Relaxed surfaces of RbGaTe2 (I-42d)

Miller indices refer to the conventional cell with roughly a = 8.1 Å, c = 9.0 Å. A slab's termination, or an adsorbate's site, needn't be the most stable one. Unless it was free, the lattice is the bulk crystal's, which may come from another functional.

A (110) slab (6 Ga, 6 Rb and 12 Te atoms), relaxed in r2SCAN+rVV10:
24
Lattice="7.2633 0 0 -1.689 7.0642 0 0 0 31.2345" pbc="T T F"
Te 4.403 7.059 7.732
Rb 6.077 3.673 8.204
Te 2.439 2.244 9.038
Ga 4.101 0.251 9.13
Te 1.627 5.744 10.987
Rb 5.573 7.006 11.274
Ga 2.787 3.413 11.358
Te 5.326 2.952 11.81
Te 1.647 2.766 13.626
Ga 6.419 3.388 14.176
Rb 1.988 6.966 14.302
Te 5.323 5.711 14.732
Te 6.168 2.178 16.503
Rb 2.833 3.433 16.932
Ga 5.575 6.92 17.058
Te 0.802 6.298 17.608
Te 4.482 6.484 19.425
Ga 1.943 6.945 19.876
Rb 6.418 3.474 19.96
Te 2.471 2.212 20.248
Ga 3.257 3.783 22.104
Te 1.595 5.776 22.196
Rb 6.922 0.141 23.03
Te 5.247 3.527 23.503

A (101) slab (6 Ga, 6 Rb and 12 Te atoms), relaxed in r2SCAN+rVV10 with the first 11 atoms held:
24
Lattice="7.2633 0 0 2.7871 6.7073 0 0 0 32.5968" pbc="T T F"
Ga 0.845 0.564 12.454
Te 6.143 6.523 12.636
Rb 4.476 2.987 13.955
Te 7.835 1.887 14.706
Rb 8.108 5.411 15.457
Te 4.203 5.229 16.776
Ga 1.689 1.127 16.958
Te 4.2 1.297 17.709
Ga 5.321 3.551 18.459
Te 7.832 2.803 18.641
Rb 8.952 5.974 19.961
Rb 2.968 6.311 8.337
Te 6.65 5.54 8.352
Rb 3.603 2.177 9.761
Te 7.094 2.291 10.711
Ga 7.257 4.995 10.784
Te 2.468 5.021 11.784
Te 5.046 4.811 20.741
Rb 2.699 1.641 21.314
Ga 6.242 4.157 23.015
Te 5.779 1.52 23.088
Te 8.794 4.094 23.565
Ga 2.802 6.287 23.77
Te 5.214 6.084 24.516

A (211) slab (8 Ga, 8 Rb and 16 Te atoms), relaxed in r2SCAN+rVV10 with the first 12 atoms held:
32
Lattice="7.2633 0 0 1.0981 12.033 0 0 0 29.1882" pbc="T T F"
Te 1.67 10.297 12.236
Te 2.514 6.347 12.35
Te 6.143 3.314 12.756
Ga 3.632 4.053 12.971
Ga 2.787 8.514 13.808
Te 5.298 8.287 14.543
Rb 0.845 0.942 14.645
Rb 7.263 5.404 15.482
Te 3.359 4.076 15.583
Te 4.203 0.126 15.697
Te 1.667 9.126 16.103
Ga 6.419 9.865 16.319
Rb 3.743 1.22 7.969
Te 6.601 4.615 8.555
Rb 2.943 5.844 8.779
Te 7.224 0.644 8.884
Te 4.431 9.649 8.869
Ga 2.457 10.755 9.863
Ga 7.259 2.961 10.378
Te 2.491 2.488 11.209
Rb 6.262 7.083 11.241
Rb 5.573 11.552 12.072
Ga 4.458 2.286 17.143
Te 6.997 1.909 17.762
Rb 3.759 6.816 18.101
Ga 1.151 3.7 18.847
Te 6.191 9.788 18.929
Te 7.009 5.781 19.067
Rb 2.906 11.382 19.181
Te 3.491 2.98 19.502
Ga 7.937 8.097 19.818
Te 2.636 8.429 21.18

A (102) slab (12 Ga, 12 Rb and 24 Te atoms), relaxed in r2SCAN+rVV10 with the first 16 atoms held:
48
Lattice="8.0637 0 0 0 18.4681 0 0 0 26.4667" pbc="T T F"
Te 6.048 7.36 11.879
Te 5.284 2.076 12.251
Rb 0 4.385 12.251
Ga 0 9.002 12.251
Te 6.811 11.31 12.251
Ga 0 13.619 12.251
Rb 0 18.236 12.251
Te 6.048 15.26 12.623
Te 2.016 13.073 13.844
Ga 4.032 0.864 14.216
Rb 4.032 5.481 14.216
Te 1.252 7.789 14.216
Rb 4.032 10.098 14.216
Ga 4.032 14.715 14.216
Te 2.779 17.023 14.216
Te 2.016 2.506 14.588
Te 5.347 14.359 7.852
Te 4.965 9.159 8.035
Te 6.574 18.144 8.313
Rb 7.937 7.067 8.522
Rb 7.683 11.577 8.472
Te 6.202 3.816 8.723
Ga 7.137 15.681 8.862
Ga 7.764 1.831 9
Te 2.121 1.543 9.673
Ga 4.186 7.916 10.074
Te 1.118 14.763 10.141
Ga 4.061 3.344 10.271
Te 2.83 5.614 10.368
Rb 3.933 12.336 10.375
Rb 3.884 17.058 10.399
Te 1.953 9.432 10.575
Te 5.985 0.434 15.892
Te 6.862 4.251 16.099
Rb 7.916 11.275 16.068
Rb 7.965 15.998 16.092
Ga 0.029 6.521 16.195
Te 5.149 13.571 16.326
Ga 0.154 1.949 16.393
Te 6.153 8.322 16.794
Ga 3.732 8.034 17.467
Ga 3.106 12.652 17.605
Te 2.17 6.049 17.743
Rb 3.905 2.798 17.945
Rb 3.651 16.757 17.994
Te 2.542 10.189 18.154
Te 0.934 0.706 18.432
Te 1.315 13.975 18.615

A (312) slab (10 Ga, 10 Rb and 20 Te atoms), relaxed in r2SCAN+rVV10 with the first 11 atoms held:
40
Lattice="7.2633 0 0 -3.378 18.1565 0 0 0 26.5722" pbc="T T F"
Te -2.807 17.703 11.547
Te 5.298 9.823 11.967
Te -1.962 13.842 12.387
Te 1.667 10.936 13.345
Rb 0.845 2.623 13.421
Rb 0 7.163 13.421
Ga -0.845 11.702 13.421
Ga -1.689 16.241 13.421
Te 3.359 5.876 13.765
Te 0.822 16.153 14.185
Te 4.203 2.015 14.605
Te 6.711 1.133 8.114
Te -0.328 16.201 8.249
Rb -0.752 8.158 8.965
Te 2.058 11.319 8.998
Rb -1.641 12.651 8.951
Ga -2.135 17.617 9.078
Ga 0.197 3.053 9.597
Te 2.711 3.243 9.904
Te 2.672 7.535 10.036
Te 6.229 4.897 10.861
Ga 2.792 10.052 11.087
Rb 1.725 14.253 11.139
Rb 4.339 0.294 11.169
Ga 3.568 5.374 11.181
Rb 2.999 13.697 15.391
Ga 4.442 4.375 15.624
Te -2.841 17.184 15.587
Ga 1.845 18.008 15.84
Rb 3.687 9.007 15.861
Te -1.299 11.946 16.002
Te -0.271 4.141 16.345
Te -0.176 8.225 16.905
Ga 1.169 6.078 17.075
Ga 0.629 10.69 17.141
Te 3.511 5.5 17.835
Rb -0.245 15.046 17.766
Rb 1.895 1.588 17.908
Te 2.421 11.72 18.395
Te 1.669 18.013 18.353

A (413) slab (14 Ga, 14 Rb and 28 Te atoms), relaxed in r2SCAN+rVV10 with the first 23 atoms held:
56
Lattice="7.2633 0 0 -0.5909 24.5866 0 0 0 28.9565" pbc="T T F"
Te 2.765 23.263 12.449
Ga 0.254 24.033 12.455
Te 2.511 3.949 12.815
Te 2.514 7.989 12.871
Rb 1.098 19.512 12.865
Rb 1.943 14.992 13.274
Te 4.457 18.262 13.324
Ga 2.787 10.471 13.684
Te 6.143 5.181 14.087
Ga 3.632 5.951 14.094
Rb 4.476 1.43 14.503
Te 5.298 10.453 14.453
Te 5.301 14.493 14.509
Rb 4.73 21.496 14.913
Te 0.572 0.18 14.962
Ga 5.574 16.975 15.322
Te 1.667 11.685 15.726
Ga 6.419 12.455 15.732
Rb 0 7.934 16.141
Te 0.822 16.957 16.092
Te 0.825 20.997 16.147
Rb 0.845 3.413 16.551
Te 3.359 6.684 16.601
Te 3.132 23.275 8.075
Rb -0.546 24.156 8.214
Rb 0.414 19.853 8.431
Te 3.876 19.589 9.454
Te 6.615 5.248 9.694
Rb 2.926 6.096 9.838
Rb 3.579 1.665 10.211
Te 0.041 16.752 10.327
Ga 3.856 22.194 10.286
Ga 5.297 18.037 10.938
Te 7.076 1.539 11.202
Te 6.368 22.011 11.205
Rb 5.83 12.76 11.38
Te 2.203 11.692 11.473
Rb 6.326 8.239 11.816
Ga 0.006 4.166 11.923
Ga 2.193 18.971 16.735
Ga 1.116 23.558 17.006
Te 4.555 18.33 17.398
Te 3.627 23.314 17.68
Te 4.078 2.889 17.964
Rb 2.829 14.624 18.036
Ga 5.5 0.822 18.326
Rb 3.758 10.018 18.271
Te 6.165 13.087 18.256
Ga 4.573 5.455 18.622
Te 0.646 0.362 18.986
Te 7.056 5.087 19.386
Te 6.979 9.209 19.483
Ga 0.639 11.642 19.543
Ga 1.172 7.163 19.831
Te 3.552 6.841 20.606
Te 2.573 12.375 20.791

A (413) slab (22 Ga, 22 Rb and 44 Te atoms), relaxed in r2SCAN+rVV10 with the first 23 atoms held:
88
Lattice="7.2633 0 0 -0.5909 24.5866 0 0 0 35.5096" pbc="T T F"
Te 1.667 11.685 15.726
Ga 6.419 12.455 15.732
Rb 0 7.934 16.141
Te 0.822 16.957 16.092
Te 0.825 20.997 16.147
Rb 0.845 3.413 16.551
Te 3.359 6.684 16.601
Ga 1.098 23.479 16.96
Te 4.454 18.189 17.364
Ga 1.943 18.959 17.37
Te 3.609 23.461 17.73
Te 4.203 2.915 17.786
Rb 2.787 14.438 17.78
Rb 3.632 9.918 18.189
Te 6.146 13.188 18.239
Ga 4.476 5.397 18.599
Te 0.568 0.107 19.002
Ga 5.321 0.876 19.008
Te 6.987 5.378 19.368
Te 6.99 9.419 19.424
Rb 5.574 20.942 19.418
Rb 6.419 16.422 19.827
Te 1.67 19.692 19.877
Te 3.115 23.223 8.07
Rb -0.565 24.064 8.215
Rb 0.227 19.674 8.489
Te 3.721 19.489 9.507
Te 6.688 5.252 9.684
Rb 3.008 5.999 9.887
Rb 3.522 1.557 10.277
Ga 3.783 22.102 10.275
Te -0.225 16.6 10.413
Ga 5.103 17.989 11.083
Te 7.053 1.519 11.173
Te 6.292 21.943 11.218
Te 2.173 11.803 11.314
Rb 5.756 12.906 11.29
Rb 6.423 8.23 11.83
Ga 0.01 4.146 11.914
Te 2.669 23.105 12.443
Ga 0.185 23.999 12.423
Te 2.644 8.087 12.8
Te 2.471 3.926 12.905
Rb 1.018 19.347 12.877
Rb 1.737 14.837 13.276
Ga 2.795 10.722 13.534
Te 4.396 18.356 13.488
Te 6.119 5.133 14.069
Ga 3.626 5.998 14.069
Rb 4.454 1.376 14.517
Te 5.278 10.483 14.464
Te 5.227 14.5 14.522
Te 0.568 0.166 14.945
Rb 4.762 21.589 14.928
Ga 5.581 16.943 15.366
Ga 0.004 11.924 20.265
Te 3.326 6.547 20.655
Ga 0.829 7.388 20.674
Te 2.54 11.928 20.944
Rb 1.69 2.89 21.107
Te 2.455 15.899 21.169
Rb 2.113 22.95 21.28
Te 5.044 1.524 21.534
Ga 2.689 18.392 21.92
Te 6.181 13.16 22.32
Rb 4.621 9.396 22.448
Ga 3.63 13.855 22.378
Te 5.266 18.325 22.497
Rb 5.558 4.828 22.866
Te 5.094 22.384 23.095
Te 0.693 8.023 23.22
Ga 6.582 20.356 23.275
Ga 6.244 0.363 23.6
Te 1.703 19.801 23.95
Te 1.526 0.095 24.105
Rb 0.036 16.098 24.646
Te 1.258 4.192 24.713
Ga 2.795 2.182 24.82
Rb 1.041 11.35 24.872
Te 3.362 14.383 24.907
Ga 1.945 6.721 25.195
Te 5.209 1.86 25.503
Te 4.447 6.326 25.825
Te 4.357 10.472 25.843
Ga 5.166 12.932 26.101
Ga 5.822 8.419 26.22
Te 0.905 8.163 27.13
Te -0.192 13.73 27.35

A (321) slab (10 Ga, 10 Rb and 20 Te atoms), relaxed in r2SCAN+rVV10 with the first 16 atoms held:
40
Lattice="7.2633 0 0 -0.5909 18.5582 0 0 0 26.489" pbc="T T F"
Ga 2.787 6.865 11.345
Te -0.022 13.776 11.543
Te 3.612 16.832 11.691
Ga 4.73 14.463 11.888
Te 5.298 6.509 12.028
Te 3.359 2.179 12.291
Rb 0 3.504 12.431
Rb 1.943 11.102 12.973
Ga 4.476 0.143 13.516
Te 1.667 7.053 13.713
Te 5.301 10.11 13.861
Ga 6.419 7.741 14.058
Te 6.396 18.344 14.198
Te 4.457 14.015 14.461
Rb 1.098 15.339 14.601
Rb 3.632 4.38 15.144
Te 0.815 16.129 7.755
Rb 4.422 16.836 8.022
Rb 6.595 5.89 8.643
Te 6.224 2.104 8.894
Te 2.756 4.954 9.39
Ga 1.377 14.551 9.559
Te 3.646 13.316 9.791
Te 2.001 8.797 9.853
Ga 4.183 2.939 9.987
Rb 5.584 10.004 10.25
Rb 0.228 18.09 10.765
Ga 1.135 1.355 15.597
Ga 5.548 11.961 15.697
Te 3.477 0.454 15.956
Te 6.97 3.352 16.076
Te 0.825 11.642 16.21
Te 6.146 7.253 16.621
Rb 2.834 8.783 17.079
Ga 0.676 5.506 17.198
Ga 2.174 13.277 17.618
Rb 5.129 15.906 17.79
Te 4.464 12.142 18.077
Te 1.534 15.553 18.269
Te 2.681 5.489 18.534

A (101) slab (12 Ga, 12 Rb and 24 Te atoms), relaxed in r2SCAN+rVV10 with the first 22 atoms held:
48
Lattice="7.2633 0 0 1.689 13.4146 0 0 0 33.916" pbc="T T F"
Rb 6.165 0.733 13.205
Rb 3.378 7.44 13.205
Te 3.651 3.916 13.955
Te 8.127 10.624 13.955
Rb 7.01 5.017 14.706
Rb 4.223 11.724 14.706
Te 0.867 1.845 16.025
Te 5.343 8.552 16.025
Ga 3.378 2.593 16.207
Ga 7.854 9.3 16.207
Te 4.499 0.339 16.958
Te 1.711 7.047 16.958
Ga 7.01 0.169 17.709
Ga 4.223 6.877 17.709
Te 4.496 4.271 17.891
Te 1.708 10.978 17.891
Rb 0.591 4.453 19.21
Rb 5.067 11.16 19.21
Te 0.864 0.929 19.961
Te 5.34 7.637 19.961
Rb 4.223 2.029 20.711
Rb 1.435 8.737 20.711
Te 6.599 5.914 7.545
Rb 5.489 2.446 8.294
Rb 2.132 7.928 8.597
Te 3.617 4.98 10.041
Ga 6.262 5.596 10.004
Te 8.133 11.764 10.019
Ga 3.276 12.12 10.793
Te 4.542 9.934 10.957
Te 7.144 3.449 11.339
Te 3.006 0.671 11.51
Ga 2.441 3.336 11.68
Ga 7.094 9.879 11.659
Te 7.328 7.295 11.763
Te 2.611 5.567 22.1
Ga 5.126 6.26 22.196
Te 7.046 12.387 22.23
Ga 2.399 13.148 22.297
Te 6.349 4.028 22.656
Te 3.29 10.719 22.882
Ga 5.789 10.367 23.09
Ga 1.439 3.981 23.903
Te 6.373 8.015 23.894
Te 1.765 1.327 24.037
Rb 2.682 7.744 25.097
Rb 5.306 3.14 25.96
Te 1.716 4.563 26.351

A (101) slab (16 Ga, 16 Rb and 32 Te atoms), relaxed in r2SCAN+rVV10 with the first 22 atoms held:
64
Lattice="7.2633 0 0 1.689 13.4146 0 0 0 39.9214" pbc="T T F"
Ga 3.378 2.593 16.207
Ga 7.854 9.3 16.207
Te 4.499 0.339 16.958
Te 1.711 7.047 16.958
Ga 7.01 0.169 17.709
Ga 4.223 6.877 17.709
Te 4.496 4.271 17.891
Te 1.708 10.978 17.891
Rb 0.591 4.453 19.21
Rb 5.067 11.16 19.21
Te 0.864 0.929 19.961
Te 5.34 7.637 19.961
Rb 4.223 2.029 20.711
Rb 1.435 8.737 20.711
Te 2.556 5.565 22.031
Te 7.032 12.272 22.031
Ga 5.067 6.313 22.213
Ga 2.28 13.02 22.213
Te 6.188 4.059 22.963
Te 3.4 10.767 22.963
Ga 1.435 3.889 23.714
Ga 5.912 10.597 23.714
Te 6.684 5.795 7.608
Rb 5.505 2.351 8.353
Rb 2.137 7.905 8.654
Te 8.148 11.699 10.012
Te 3.632 4.941 10.062
Ga 6.294 5.505 10.06
Ga 3.291 12.063 10.761
Te 4.547 9.882 11.062
Te 3.107 0.641 11.178
Te 7.135 3.362 11.436
Ga 2.44 3.236 11.625
Ga 7.121 9.843 11.689
Te 7.339 7.252 11.806
Rb 3.4 7.273 13.225
Rb 5.929 0.726 13.383
Te 3.694 3.764 13.906
Te 8.177 10.644 13.954
Rb 4.302 11.795 14.585
Rb 6.966 5.049 14.747
Te 0.878 1.809 16
Te 5.332 8.587 16.025
Te 1.714 1.282 23.91
Te 6.168 7.989 23.913
Rb 5.121 1.411 25.176
Rb 2.281 8.289 25.285
Te 2.508 4.719 25.968
Te 6.904 11.337 26.024
Rb 5.967 5.476 26.486
Rb 2.945 12.487 26.809
Te 7.098 2.501 28.102
Ga 2.334 3.279 28.177
Ga 6.741 10.084 28.334
Te 4.099 9.498 28.46
Te 3.565 1.04 28.59
Te 7.638 7.629 28.747
Ga 2.888 7.36 29.052
Ga 5.873 0.938 29.905
Te 3.542 5.034 29.871
Te 7.808 11.684 30.074
Rb 7.111 4.715 31.07
Rb 2.485 0 31.859
Te 6.167 1.522 32.342

A (211) slab (8 Ga, 8 Rb and 16 Te atoms), relaxed in r2SCAN+rVV10 with the first 11 atoms held:
32
Lattice="7.2633 0 0 1.0981 12.033 0 0 0 30.1265" pbc="T T F"
Ga 7.263 2.702 12.971
Te 2.511 2.475 13.706
Rb 6.419 7.163 13.808
Rb 5.574 11.625 14.645
Te 1.67 10.297 14.746
Te 2.514 6.347 14.86
Te 6.143 3.314 15.266
Ga 3.632 4.053 15.482
Ga 2.787 8.514 16.319
Te 5.298 8.287 17.054
Rb 0.845 0.942 17.155
Te 5.434 11.032 7.853
Rb 1.806 10.981 8.063
Ga 5.898 9.835 9.966
Rb 3.869 1.608 10.463
Te 0.786 8.496 10.514
Te 6.539 4.364 11.142
Te 7.177 0.513 11.377
Rb 2.885 5.578 11.382
Te 4.429 9.476 12.003
Ga 1.914 10.252 12.142
Rb 7.318 5.422 18.022
Te 3.464 4.126 18.115
Ga 6.635 10.109 18.222
Te 4.139 0.15 18.383
Te 1.76 9.321 18.643
Ga 4.67 2.419 19.762
Te 7.153 1.926 20.336
Rb 4.02 6.67 21.044
Ga 1.189 3.893 21.312
Te 7.69 6.222 21.539
Te 3.528 3.038 22.005

A (413) slab (28 Ga, 28 Rb and 56 Te atoms), relaxed in r2SCAN+rVV10 with the first 42 atoms held:
112
Lattice="14.5266 0 0 -0.5909 24.5866 0 0 0 27.3679" pbc="T T F"
Rb 6.419 8.488 11.636
Rb 13.682 8.488 11.636
Te 1.67 11.758 11.686
Te 8.933 11.758 11.686
Ga 0 3.967 12.046
Ga 7.263 3.967 12.046
Te 2.765 23.263 12.449
Te 10.028 23.263 12.449
Ga 0.254 24.033 12.455
Ga 7.517 24.033 12.455
Te 2.511 3.949 12.815
Te 9.774 3.949 12.815
Te 2.514 7.989 12.871
Te 9.777 7.989 12.871
Rb 1.098 19.512 12.865
Rb 8.361 19.512 12.865
Rb 1.943 14.992 13.274
Rb 9.206 14.992 13.274
Te 4.457 18.262 13.324
Te 11.72 18.262 13.324
Ga 2.787 10.471 13.684
Ga 10.05 10.471 13.684
Te 6.143 5.181 14.087
Te 13.406 5.181 14.087
Ga 3.632 5.951 14.094
Ga 10.895 5.951 14.094
Rb 4.476 1.43 14.503
Rb 11.739 1.43 14.503
Te 5.298 10.453 14.453
Te 12.562 10.453 14.453
Te 5.301 14.493 14.509
Te 12.565 14.493 14.509
Rb 4.73 21.496 14.913
Rb 11.993 21.496 14.913
Te 0.572 0.18 14.962
Te 7.835 0.18 14.962
Ga 5.574 16.975 15.322
Ga 12.838 16.975 15.322
Te 1.667 11.685 15.726
Te 8.93 11.685 15.726
Ga 6.419 12.455 15.732
Ga 13.682 12.455 15.732
Te 0.541 13.032 8.124
Te 7.776 13.046 8.141
Te 2.981 23.145 8.124
Te 10.617 23.187 8.08
Rb 7.585 20.816 8.275
Rb -0.504 24.282 8.251
Rb 0.265 20.081 8.383
Te 4.181 9.998 8.56
Te 11.428 10.008 8.552
Ga 2.355 11.468 9.227
Ga 9.605 11.482 9.223
Ga 1.294 15.072 9.434
Ga 8.513 15.111 9.422
Te 3.688 19.554 9.511
Te 10.961 19.55 9.516
Rb 2.994 6.384 9.621
Rb 10.245 6.355 9.627
Te 3.806 15.282 9.73
Te 11.035 15.267 9.727
Te 6.623 5.208 9.888
Te 13.92 5.187 9.868
Rb 10.551 1.61 10.015
Rb 3.666 1.706 10.041
Ga 3.84 22.142 10.287
Ga 11.177 22.135 10.317
Te 7.334 17.133 10.42
Te 0.045 17 10.556
Ga 4.688 17.526 10.783
Ga 11.911 17.493 10.791
Rb 5.433 12.481 11.239
Rb 12.698 12.487 11.227
Te 6.998 1.461 11.253
Te 14.128 1.453 11.341
Te 13.618 21.954 11.349
Te 6.268 21.962 11.42
Rb 0.248 8.127 15.864
Rb 7.504 8.12 15.881
Te 8.109 16.854 16.036
Te 0.818 16.823 16.094
Te 0.784 20.97 16.334
Te 7.953 20.974 16.434
Te 3.224 6.45 16.645
Rb 0.971 3.522 16.67
Rb 8.245 3.499 16.677
Te 10.492 6.445 16.651
Ga 2.198 18.858 16.669
Ga 9.387 18.917 16.744
Ga 1.281 23.579 16.902
Ga 8.396 23.557 16.974
Te 4.555 18.324 17.415
Te 11.765 18.316 17.447
Te 10.935 23.254 17.726
Ga 5.171 5.239 17.793
Ga 12.467 5.288 17.797
Rb 3.091 14.397 17.784
Rb 10.263 14.371 17.815
Te 3.727 23.2 17.781
Te 4.31 2.771 17.878
Te 11.65 2.796 17.859
Rb 4.293 9.725 18.092
Rb 11.581 9.719 18.099
Ga 5.722 0.688 18.188
Ga 13.011 0.683 18.155
Te 6.234 12.713 18.276
Te 13.469 12.74 18.269
Te 8.072 0.318 19.034
Te 6.959 6.337 19.002
Te 14.238 6.398 19.016
Te 0.796 0.132 19.055
Rb 13.378 21.16 19.405

A (100) slab (6 Ga, 6 Rb and 12 Te atoms), relaxed in r2SCAN+rVV10 with the first 10 atoms held:
24
Lattice="8.0637 0 0 0 8.9987 0 0 0 27.9956" pbc="T T F"
Te 6.811 3.374 11.982
Te 5.284 7.874 11.982
Te 2.016 1.125 12.745
Ga 4.032 0 13.998
Ga 0 2.25 13.998
Rb 4.032 4.499 13.998
Rb 0 6.749 13.998
Te 6.048 1.125 15.25
Te 1.252 3.374 16.014
Te 2.779 7.874 16.014
Te 3.23 8.792 7.985
Te 6.07 5.88 8.616
Rb 8.057 8.962 9.617
Rb 3.959 2.778 9.749
Ga 3.951 7.262 9.795
Ga 7.74 5.121 10.361
Te 2.067 5.696 11.043
Te 5.997 5.696 16.953
Ga 0.323 5.121 17.635
Rb 4.105 2.778 18.246
Ga 4.112 7.262 18.201
Rb 0.007 8.962 18.379
Te 1.993 5.88 19.38
Te 4.834 8.792 20.01

A (103) slab (8 Ga, 8 Rb and 16 Te atoms), relaxed in r2SCAN+rVV10 with the first 12 atoms held:
32
Lattice="8.0637 0 0 4.0319 12.9053 0 0 0 27.0602" pbc="T T F"
Te 2.016 0.787 11.549
Rb 8.064 10.695 11.464
Ga 4.032 2.353 12.167
Te 2.779 4.635 12.518
Ga 4.032 6.916 12.87
Te 10.08 8.482 13.487
Rb 4.032 11.479 13.573
Te 5.284 0.856 13.924
Rb 8.064 3.137 14.276
Te 6.048 6.134 14.361
Ga 8.064 7.701 14.978
Te 6.811 9.982 15.33
Te 9.027 3.096 7.991
Rb 3.856 0.905 8.213
Te 9.395 8.429 8.659
Rb 3.605 5.521 8.883
Te 10.901 12.162 9.625
Ga 3.218 9.622 9.702
Ga 8.224 1.623 9.866
Te 5.979 3.016 10.538
Rb 7.947 6.001 10.851
Te 5.156 8.427 10.966
Ga 8.102 12.222 15.705
Rb 3.907 3.942 16.36
Te 2.075 0.936 16.467
Te 9.146 6.135 16.793
Rb 3.988 8.409 16.944
Ga 7.733 0.592 17.226
Te 10.195 11.483 17.151
Ga 7.127 5.173 18.049
Te 6.616 2.611 18.26
Te 5.216 6.089 19.232
